Relaxed structures: YPbPS

Films of YPbPS with (110) faces were cut to different thicknesses. Each has the bulk's composition, and bare surfaces. Indices refer to the conventional cell of the ordered crystal (P4/mmm). The in-plane lattice was held at the bulk's, and all atoms relaxed.

The (110) surface of YPbPS (P4/mmm), 5.7 Å film, relaxed in PBEsol (Quantum ESPRESSO):
8
Lattice="5.7579 0 0 0 5.7353 0 0 0 15.8656" pbc="T T F"
P 0 0 6.539
Pb 2.879 0 6.548
S 2.879 2.868 6.514
Y 0 2.868 6.688
Y 0 0 9.177
P 0 2.868 9.327
Pb 2.879 2.868 9.318
S 2.879 0 9.351

The (110) surface of YPbPS (P4/mmm), 8.6 Å film, relaxed in PBEsol (Quantum ESPRESSO):
12
Lattice="5.7579 0 0 0 5.7353 0 0 0 18.7312" pbc="T T F"
S 2.879 2.868 6.406
Pb 2.879 0 6.462
P 0 0 6.594
Y 0 2.868 6.686
Y 0 0 9.366
S 2.879 0 9.366
P 0 2.868 9.366
Pb 2.879 2.868 9.366
Y 0 2.868 12.045
P 0 0 12.137
Pb 2.879 0 12.27
S 2.879 2.868 12.325

The (110) surface of YPbPS (P4/mmm), 11.5 Å film, relaxed in PBEsol (Quantum ESPRESSO):
16
Lattice="5.7579 0 0 0 5.7353 0 0 0 21.5969" pbc="T T F"
S 2.879 2.868 6.436
Pb 2.879 0 6.452
P 0 0 6.584
Y 0 2.868 6.726
S 2.879 0 9.283
Pb 2.879 2.868 9.301
Y 0 0 9.351
P 0 2.868 9.405
P 0 0 12.192
Y 0 2.868 12.246
Pb 2.879 0 12.296
S 2.879 2.868 12.314
Y 0 0 14.871
P 0 2.868 15.013
Pb 2.879 2.868 15.145
S 2.879 0 15.161
